Relaxed structures: P41212 SiO2(100) on P21/m Zn3Mo2O9(001)

3 cells of SiO2(100) on 2 of Zn3Mo2O9(001), with [001] along [010]; the film is strained by +3.9% and +3.4% in the plane and −0.5% along its normal. The learned potential PET-MAD placed the film on the substrate, for up to three pairs of terminations. DFT then relaxed up to 6 Å on each side of the interface, with the rest of the substrate held and the rest of the film rigid, and the same atoms of each slab alone.

The interface (24 Mo, 204 O, 48 Si and 36 Zn atoms), relaxed in r2SCAN+rVV10:
312
Lattice="7.0909 0 0 0 15.4428 0 0 0 56" pbc="T T F"
O 1.774 5.267 6.626
O 1.774 12.989 6.626
O 5.31 1.805 6.688
O 5.31 9.526 6.688
O 5.32 4.227 8.13
O 5.32 11.948 8.13
Mo 5.317 2.444 8.245
Mo 5.317 10.166 8.245
Mo 1.773 5.644 8.264
Mo 1.773 13.365 8.264
O 0.24 6.542 8.67
O 3.308 6.542 8.671
O 0.24 14.264 8.67
O 3.308 14.263 8.671
Zn 5.317 5.953 8.84
Zn 5.317 13.674 8.84
O 3.802 1.856 9.068
O 6.835 1.854 9.061
O 3.802 9.577 9.068
O 6.835 9.576 9.061
O 1.773 4.128 9.201
O 1.773 11.849 9.201
Zn 1.772 2.271 9.306
Zn 1.772 9.992 9.306
Zn 3.556 0.105 10.372
Zn 7.076 0.112 10.37
O 5.318 7.033 10.436
Zn 3.556 7.827 10.372
Zn 7.076 7.834 10.37
O 5.318 14.755 10.436
O 1.774 0.823 10.565
O 1.774 8.544 10.565
O 5.316 3.938 11.633
O 5.316 11.659 11.633
O 0.345 6.164 11.94
O 3.201 6.163 11.939
O 0.345 13.886 11.94
O 3.201 13.884 11.939
Zn 5.317 5.869 12
Zn 5.317 13.59 12
O 3.889 1.473 12.125
O 6.748 1.477 12.121
O 3.889 9.194 12.125
O 6.748 9.199 12.121
Zn 1.773 1.754 12.265
Zn 1.773 9.476 12.265
O 1.773 3.695 12.398
O 1.773 11.416 12.398
Mo 5.318 2.427 12.555
Mo 5.318 10.148 12.555
Mo 1.773 5.428 12.692
Mo 1.773 13.15 12.692
O 5.318 5.999 13.926
O 5.318 13.72 13.926
O 1.773 1.165 14.082
O 1.773 8.886 14.082
O 5.318 2.796 14.273
O 5.318 10.517 14.273
O 1.773 5.683 14.43
O 1.773 13.404 14.43
Mo 5.318 6.253 15.663
Mo 5.318 13.975 15.663
Mo 1.773 1.534 15.8
Mo 1.773 9.255 15.8
O 5.318 0.266 15.957
O 5.318 7.987 15.957
Zn 5.318 2.194 16.131
Zn 5.318 9.915 16.131
O 0.34 2.492 16.241
O 3.205 2.492 16.241
O 0.34 10.214 16.241
O 3.205 10.214 16.241
O 3.886 5.502 16.406
O 6.75 5.502 16.406
Zn 1.773 5.821 16.366
O 3.886 13.223 16.406
O 6.75 13.223 16.406
Zn 1.773 13.543 16.366
O 1.773 0.023 16.709
O 1.773 7.744 16.709
O 5.318 3.13 17.841
O 5.318 10.852 17.841
Zn 0 3.894 17.887
Zn 3.545 3.894 17.887
O 1.773 4.658 17.933
Zn 0 11.615 17.887
Zn 3.545 11.615 17.887
O 1.773 12.379 17.933
O 5.318 0.044 19.065
O 5.318 7.765 19.065
Zn 5.318 1.967 19.408
O 0.341 2.286 19.368
O 3.205 2.286 19.368
Zn 5.318 9.688 19.408
O 0.341 10.008 19.368
O 3.205 10.008 19.368
O 3.886 5.296 19.533
O 6.751 5.296 19.533
O 3.886 13.017 19.533
O 6.751 13.017 19.533
Zn 1.773 5.594 19.643
Zn 1.773 13.316 19.643
O 1.773 7.522 19.817
O 1.773 15.243 19.817
Mo 5.318 6.254 19.974
Mo 5.318 13.976 19.974
Mo 1.773 1.534 20.111
Mo 1.773 9.256 20.111
O 5.318 2.105 21.344
O 5.318 9.826 21.344
O 1.773 4.992 21.501
O 1.773 12.713 21.501
O 5.318 6.623 21.692
O 5.318 14.345 21.692
O 1.773 1.789 21.848
O 1.773 9.51 21.848
Mo 5.318 2.359 23.082
Mo 5.318 10.081 23.082
Mo 1.773 5.361 23.219
Mo 1.773 13.082 23.219
O 5.314 4.094 23.43
O 5.293 11.804 23.398
Zn 5.273 6.014 23.539
Zn 5.326 13.754 23.571
O 0.347 14.047 23.596
O 3.192 14.063 23.627
O 0.333 6.296 23.685
O 3.199 6.333 23.666
O 6.801 9.325 23.686
O 3.883 1.601 23.782
O 6.752 1.622 23.809
Zn 1.778 1.913 23.75
Zn 1.876 9.654 23.751
O 3.937 9.252 23.854
O 1.777 3.854 24.14
O 1.781 11.564 24.149
Zn 6.945 7.94 25.178
O 5.353 14.687 25.245
O 1.758 0.808 25.34
O 1.721 8.496 25.33
Zn 3.551 15.382 25.343
O 5.356 6.845 25.355
Zn 3.537 7.726 25.426
Zn 0.011 15.43 25.364
O 6.523 9.407 26.498
O 2.929 6.041 26.617
O 3.318 13.748 26.621
O 0.479 13.831 26.575
Zn 5.777 5.536 26.651
Zn 1.375 9.828 26.667
O 5.245 11.683 26.727
O 3.894 1.455 26.757
Zn 1.934 1.944 26.841
O 5.04 3.851 26.828
O 3.813 9.142 26.906
O 6.699 1.467 26.963
Zn 5.4 13.639 26.98
Mo 5.133 10.137 27.53
Mo 1.861 13.158 27.492
Mo 5.273 2.251 27.637
O 1.703 11.362 27.579
O 2.004 3.62 27.729
O 0.34 5.924 27.656
Mo 2.008 5.368 27.913
O 5.81 14.201 28.704
O 6.22 9.315 28.907
O 6.345 3.168 28.959
O 4.176 10.905 29.051
O 1.958 13.796 29.053
O 4.254 1.659 29.199
O 2.909 5.963 29.428
O 5.12 7.333 30.218
Si 5.8 14.011 30.267
Si 5.914 8.761 30.381
Si 6.049 3.536 30.494
O 4.915 4.706 30.535
Si 4.134 6.104 30.56
Si 4.425 11.238 30.638
Si 4.425 1.203 30.76
O 5.408 12.499 30.751
O 4.763 15.093 30.942
O 0.132 14.308 31.01
O 0.348 4.078 31.106
O 0.259 8.62 31.118
O 5.055 9.846 31.219
O 5.595 2.212 31.304
O 3.116 1.501 31.649
O 3.152 11.521 31.582
O 3.447 6.345 31.98
Si 0.585 14.378 32.546
Si 0.659 9.144 32.605
Si 0.651 4.167 32.695
O 1.044 10.698 32.785
O 1.084 0.44 32.898
O 1.076 5.699 32.944
Si 2.271 11.764 32.913
O 1.732 13.285 32.899
Si 2.253 1.539 33.006
O 1.927 8.236 33.03
O 1.739 3.076 33.139
Si 2.334 6.686 33.094
O 6.368 3.867 33.476
O 6.442 8.839 33.489
O 6.387 14.06 33.473
O 3.029 11.529 34.343
O 3.028 1.255 34.394
O 2.921 6.415 34.551
Si 5.924 3.592 34.997
Si 5.924 8.74 34.997
Si 5.924 13.887 34.997
O 5.369 2.084 35.191
O 5.369 7.232 35.191
O 5.369 12.379 35.191
O 4.746 4.664 35.296
O 4.746 9.811 35.296
O 4.746 14.959 35.296
Si 4.182 1.023 35.485
Si 4.182 6.171 35.485
Si 4.182 11.318 35.485
O 0.119 3.846 35.942
O 0.119 8.994 35.942
O 0.119 14.141 35.942
O 3.659 1.2 37.001
O 3.659 6.347 37.001
O 3.659 11.495 37.001
Si 0.635 4.027 37.462
Si 0.635 9.174 37.462
Si 0.635 14.322 37.462
O 1.193 0.388 37.654
O 1.193 5.536 37.654
O 1.193 10.684 37.654
O 1.815 2.96 37.76
O 1.815 8.108 37.76
O 1.815 13.255 37.76
Si 2.376 1.454 37.95
Si 2.376 6.602 37.95
Si 2.376 11.749 37.95
O 6.44 3.768 38.409
O 6.44 8.915 38.409
O 6.44 14.063 38.409
O 2.899 1.279 39.467
O 2.899 6.426 39.467
O 2.899 11.574 39.467
Si 5.924 3.592 39.928
Si 5.924 8.74 39.928
Si 5.924 13.887 39.928
O 5.369 2.084 40.123
O 5.369 7.232 40.123
O 5.369 12.379 40.123
O 4.746 4.664 40.227
O 4.746 9.811 40.227
O 4.746 14.959 40.227
Si 4.182 1.023 40.416
Si 4.182 6.171 40.416
Si 4.182 11.318 40.416
O 0.119 3.846 40.873
O 0.119 8.994 40.873
O 0.119 14.141 40.873
O 3.659 1.2 41.932
O 3.659 6.347 41.932
O 3.659 11.495 41.932
Si 0.635 4.027 42.393
Si 0.635 9.174 42.393
Si 0.635 14.322 42.393
O 1.193 0.388 42.585
O 1.193 5.536 42.585
O 1.193 10.684 42.585
O 1.815 2.96 42.691
O 1.815 8.108 42.691
O 1.815 13.255 42.691
Si 2.376 1.454 42.881
Si 2.376 6.602 42.881
Si 2.376 11.749 42.881
O 6.44 3.768 43.34
O 6.44 8.915 43.34
O 6.44 14.063 43.34
O 2.83 1.261 44.424
O 2.83 6.408 44.424
O 2.83 11.556 44.424
Si 5.796 3.531 44.787
Si 5.796 8.679 44.787
Si 5.796 13.827 44.787
O 5.314 2.007 44.878
O 5.314 7.155 44.878
O 5.314 12.303 44.878
O 4.627 4.596 45.064
O 4.627 9.743 45.064
O 4.627 14.891 45.064
Si 4.147 0.98 45.328
Si 4.147 6.127 45.328
Si 4.147 11.275 45.328
O 6.965 3.732 45.919
O 6.965 8.879 45.919
O 6.965 14.027 45.919
Si 1.097 4.107 46.823
Si 1.097 9.255 46.823
Si 1.097 14.403 46.823
O 3.813 1.186 46.873
O 3.813 6.333 46.873
O 3.813 11.481 46.873
O 1.324 0.479 47.062
O 1.324 5.627 47.062
O 1.324 10.774 47.062
O 2.02 2.982 47.331
O 2.02 8.129 47.331
O 2.02 13.277 47.331
Si 2.526 1.437 47.867
Si 2.526 6.585 47.867
Si 2.526 11.732 47.867
O 2.591 1.238 49.363
O 2.591 6.386 49.363
O 2.591 11.533 49.363

The strained slab of P41212 SiO2(100) alone (96 O and 48 Si atoms), relaxed in r2SCAN+rVV10:
144
Lattice="7.0909 0 0 0 15.4428 0 0 0 34.56" pbc="T T F"
O 6.287 4.035 6.829
O 6.151 13.972 6.931
O 4.884 10.683 8.223
Si 6.136 4.087 8.328
Si 6.039 14.206 8.42
O 5.482 0.351 8.878
O 5.595 5.635 8.916
O 4.963 3.061 9.048
Si 4.648 1.559 9.323
O 4.772 8.242 9.293
Si 5.588 9.689 9.305
O 4.96 13.257 9.299
O 0.296 3.867 9.38
O 0.056 9.25 9.413
O 0.288 14.148 9.402
Si 4.635 6.696 9.466
Si 4.49 11.761 9.453
O 2.968 11.695 9.99
O 3.401 1.295 10.247
O 3.399 6.216 10.3
O 5.281 10.741 10.538
Si 0.607 4.059 10.928
Si 0.629 9.239 10.946
Si 0.577 14.387 10.941
O 1.831 8.153 11.099
O 1.077 0.483 11.189
O 1.041 5.6 11.244
Si 2.274 1.516 11.41
O 1.795 3.055 11.368
Si 2.252 6.631 11.408
O 1.053 10.705 11.413
Si 2.205 11.843 11.403
O 1.68 13.356 11.524
O 6.375 3.759 11.815
O 6.476 8.71 11.842
O 6.336 14.157 11.829
O 2.951 1.273 12.844
O 3.03 11.563 12.761
O 2.935 6.469 12.852
Si 5.924 3.595 13.356
Si 5.924 8.742 13.356
Si 5.924 13.89 13.356
O 5.369 2.086 13.551
O 5.369 7.234 13.551
O 5.369 12.382 13.551
O 4.747 4.666 13.655
O 4.747 9.813 13.655
O 4.747 14.961 13.655
Si 4.182 1.025 13.844
Si 4.182 6.173 13.844
Si 4.182 11.32 13.844
O 0.119 3.848 14.302
O 0.119 8.996 14.302
O 0.119 14.144 14.302
O 3.659 1.202 15.361
O 3.659 6.349 15.361
O 3.659 11.497 15.361
Si 0.635 4.029 15.821
Si 0.635 9.176 15.821
Si 0.635 14.324 15.821
O 1.193 0.391 16.013
O 1.193 5.538 16.013
O 1.193 10.686 16.013
O 1.816 2.962 16.119
O 1.816 8.11 16.119
O 1.816 13.258 16.119
Si 2.376 1.456 16.31
Si 2.376 6.604 16.31
Si 2.376 11.752 16.31
O 6.441 3.77 16.768
O 6.441 8.918 16.768
O 6.441 14.065 16.768
O 2.899 1.281 17.826
O 2.899 6.429 17.826
O 2.899 11.576 17.826
Si 5.924 3.595 18.287
Si 5.924 8.742 18.287
Si 5.924 13.89 18.287
O 5.369 2.086 18.482
O 5.369 7.234 18.482
O 5.369 12.382 18.482
O 4.747 4.666 18.587
O 4.747 9.813 18.587
O 4.747 14.961 18.587
Si 4.182 1.025 18.775
Si 4.182 6.173 18.775
Si 4.182 11.32 18.775
O 0.119 3.848 19.233
O 0.119 8.996 19.233
O 0.119 14.144 19.233
O 3.659 1.202 20.292
O 3.659 6.349 20.292
O 3.659 11.497 20.292
Si 0.635 4.029 20.752
Si 0.635 9.176 20.752
Si 0.635 14.324 20.752
O 1.193 0.391 20.944
O 1.193 5.538 20.944
O 1.193 10.686 20.944
O 1.816 2.962 21.05
O 1.816 8.11 21.05
O 1.816 13.258 21.05
Si 2.376 1.456 21.241
Si 2.376 6.604 21.241
Si 2.376 11.752 21.241
O 6.441 3.77 21.699
O 6.441 8.918 21.699
O 6.441 14.065 21.699
O 2.83 1.263 22.784
O 2.83 6.41 22.784
O 2.83 11.558 22.784
Si 5.796 3.534 23.146
Si 5.796 8.681 23.146
Si 5.796 13.829 23.146
O 5.314 2.01 23.237
O 5.314 7.157 23.237
O 5.314 12.305 23.237
O 4.627 4.598 23.423
O 4.627 9.745 23.423
O 4.627 14.893 23.423
Si 4.147 0.982 23.687
Si 4.147 6.129 23.687
Si 4.147 11.277 23.687
O 6.965 3.734 24.278
O 6.965 8.881 24.278
O 6.965 14.029 24.278
O 3.814 1.188 25.232
Si 1.097 4.11 25.182
O 3.814 6.336 25.232
Si 1.097 9.257 25.182
O 3.814 11.483 25.232
Si 1.097 14.405 25.182
O 1.325 0.481 25.421
O 1.325 5.629 25.421
O 1.325 10.777 25.421
O 2.02 2.984 25.69
O 2.02 8.131 25.69
O 2.02 13.279 25.69
Si 2.526 1.439 26.227
Si 2.526 6.587 26.227
Si 2.526 11.735 26.227
O 2.592 1.24 27.723
O 2.592 6.388 27.723
O 2.592 11.535 27.723
